Relaxed surfaces of Nd3Ni7B2 (P63/mmc)

Miller indices refer to the conventional cell with roughly a = 5.1 Å, c = 14.6 Å. A slab's termination, or an adsorbate's site, needn't be the most stable one. Unless it was free, the lattice is the bulk crystal's, which may come from another functional.

A (0001) slab with C added as an adsorbate (8 B, 1 C, 12 Nd and 28 Ni atoms), relaxed in RPBE with the first 39 atoms held:
49
Lattice="5.2578 0 0 0 9.1068 0 0 0 30.1291" pbc="T T F"
Nd 2.629 8.236 6.67
Ni 0 0.013 6.772
Nd 0 2.674 6.849
Ni 2.629 3.023 8.749
Ni 1.308 5.286 8.738
Ni 3.95 5.286 8.738
Ni 0 7.602 8.744
Ni 1.304 0.782 8.789
Ni 3.953 0.782 8.789
Nd 2.629 7.547 10.035
Nd 0 3.083 10.137
B 2.629 4.551 10.089
B 0 6.066 10.144
B 2.629 1.527 10.193
B 0 9.093 10.169
Ni 1.303 0.742 11.583
Ni 3.955 0.742 11.583
Ni 2.629 3.073 11.595
Ni 1.339 5.315 11.589
Ni 3.919 5.315 11.589
Ni 0 7.592 11.577
Nd 0 3.012 13.335
Nd 2.629 7.613 13.315
Ni 2.629 4.56 13.813
Ni 0 9.1 13.816
Nd 2.629 1.541 14.294
Nd 0 6.048 14.314
Ni 0 1.48 16.034
Ni 1.326 3.811 16.046
Ni 3.932 3.811 16.046
Ni 1.29 8.346 16.04
Ni 3.968 8.346 16.04
Ni 2.629 6.069 16.052
B 0 3.026 17.436
B 0 0.002 17.54
Nd 2.629 1.471 17.492
B 2.629 4.568 17.46
B 2.629 7.594 17.485
Nd 0 6.113 17.594
Ni 1.337 3.736 18.777
Ni 2.576 6.111 18.805
Ni 0.002 1.53 18.886
Ni 3.944 3.823 18.866
Ni 3.897 8.441 18.859
Ni 1.29 8.269 19.091
C 1.292 6.734 20.179
Nd 2.563 2.147 20.741
Ni 1.214 5.047 20.734
Nd 4.052 6.536 21.061

A (0001) slab with C added as an adsorbate (8 B, 1 C, 12 Nd and 28 Ni atoms), relaxed in RPBE with the first 39 atoms held:
49
Lattice="5.2578 0 0 0 9.1068 0 0 0 30.1291" pbc="T T F"
Nd 2.629 8.236 6.67
Ni 0 0.013 6.772
Nd 0 2.674 6.849
Ni 2.629 3.023 8.749
Ni 1.308 5.286 8.738
Ni 3.95 5.286 8.738
Ni 0 7.602 8.744
Ni 1.304 0.782 8.789
Ni 3.953 0.782 8.789
Nd 2.629 7.547 10.035
Nd 0 3.083 10.137
B 2.629 4.551 10.089
B 0 6.066 10.144
B 2.629 1.527 10.193
B 0 9.093 10.169
Ni 1.303 0.742 11.583
Ni 3.955 0.742 11.583
Ni 2.629 3.073 11.595
Ni 1.339 5.315 11.589
Ni 3.919 5.315 11.589
Ni 0 7.592 11.577
Nd 0 3.012 13.335
Nd 2.629 7.613 13.315
Ni 2.629 4.56 13.813
Ni 0 9.1 13.816
Nd 2.629 1.541 14.294
Nd 0 6.048 14.314
Ni 0 1.48 16.034
Ni 1.326 3.811 16.046
Ni 3.932 3.811 16.046
Ni 1.29 8.346 16.04
Ni 3.968 8.346 16.04
Ni 2.629 6.069 16.052
B 0 3.026 17.436
B 0 0.002 17.54
Nd 2.629 1.471 17.492
B 2.629 4.568 17.46
B 2.629 7.594 17.485
Nd 0 6.113 17.594
Ni 3.94 3.781 18.822
Ni 2.608 6.063 18.758
Ni 0.035 1.544 18.874
Ni 1.377 3.807 18.929
Ni 1.365 8.404 18.89
Ni 3.966 8.326 18.961
C 2.71 4.494 20.259
Ni 4.103 5.731 20.599
Nd 2.925 2.071 20.813
Nd 1.41 6.46 21.216

A (0001) slab with C added as an adsorbate (8 B, 1 C, 12 Nd and 28 Ni atoms), relaxed in RPBE with the first 39 atoms held:
49
Lattice="5.2578 0 0 0 9.1068 0 0 0 30.1291" pbc="T T F"
Nd 2.629 8.236 6.67
Ni 0 0.013 6.772
Nd 0 2.674 6.849
Ni 2.629 3.023 8.749
Ni 1.308 5.286 8.738
Ni 3.95 5.286 8.738
Ni 0 7.602 8.744
Ni 1.304 0.782 8.789
Ni 3.953 0.782 8.789
Nd 2.629 7.547 10.035
Nd 0 3.083 10.137
B 2.629 4.551 10.089
B 0 6.066 10.144
B 2.629 1.527 10.193
B 0 9.093 10.169
Ni 1.303 0.742 11.583
Ni 3.955 0.742 11.583
Ni 2.629 3.073 11.595
Ni 1.339 5.315 11.589
Ni 3.919 5.315 11.589
Ni 0 7.592 11.577
Nd 0 3.012 13.335
Nd 2.629 7.613 13.315
Ni 2.629 4.56 13.813
Ni 0 9.1 13.816
Nd 2.629 1.541 14.294
Nd 0 6.048 14.314
Ni 0 1.48 16.034
Ni 1.326 3.811 16.046
Ni 3.932 3.811 16.046
Ni 1.29 8.346 16.04
Ni 3.968 8.346 16.04
Ni 2.629 6.069 16.052
B 0 3.026 17.436
B 0 0.002 17.54
Nd 2.629 1.471 17.492
B 2.629 4.568 17.46
B 2.629 7.594 17.485
Nd 0 6.113 17.594
Ni 2.629 6.066 18.828
Ni 0 1.564 18.946
Ni 1.304 3.769 18.871
Ni 3.954 3.77 18.87
Ni 1.327 8.384 18.865
Ni 3.931 8.384 18.865
C 0.001 2.957 20.218
Nd 2.632 2.217 20.943
Ni 2.631 4.863 20.918
Nd 0.002 5.217 21.222

A (0001) slab (8 B, 12 Nd and 28 Ni atoms), relaxed in RPBE with the first 39 atoms held:
48
Lattice="5.2578 0 0 0 9.1068 0 0 0 30.1291" pbc="T T F"
Nd 2.629 8.236 6.67
Ni 0 0.013 6.772
Nd 0 2.674 6.849
Ni 2.629 3.023 8.749
Ni 1.308 5.286 8.738
Ni 3.95 5.286 8.738
Ni 0 7.602 8.744
Ni 1.304 0.782 8.789
Ni 3.953 0.782 8.789
Nd 2.629 7.547 10.035
Nd 0 3.083 10.137
B 2.629 4.551 10.089
B 0 6.066 10.144
B 2.629 1.527 10.193
B 0 9.093 10.169
Ni 1.303 0.742 11.583
Ni 3.955 0.742 11.583
Ni 2.629 3.073 11.595
Ni 1.339 5.315 11.589
Ni 3.919 5.315 11.589
Ni 0 7.592 11.577
Nd 0 3.012 13.335
Nd 2.629 7.613 13.315
Ni 2.629 4.56 13.813
Ni 0 9.1 13.816
Nd 2.629 1.541 14.294
Nd 0 6.048 14.314
Ni 0 1.48 16.034
Ni 1.326 3.811 16.046
Ni 3.932 3.811 16.046
Ni 1.29 8.346 16.04
Ni 3.968 8.346 16.04
Ni 2.629 6.069 16.052
B 0 3.026 17.436
B 0 0.002 17.54
Nd 2.629 1.471 17.492
B 2.629 4.568 17.46
B 2.629 7.594 17.485
Nd 0 6.113 17.594
Ni 1.327 3.768 18.841
Ni 3.933 3.768 18.839
Ni 0.001 1.53 18.882
Ni 2.629 6.057 18.885
Ni 1.322 8.374 18.892
Ni 3.936 8.375 18.892
Nd 2.637 1.874 20.783
Ni 2.635 4.536 20.857
Nd 0.008 5.405 20.968
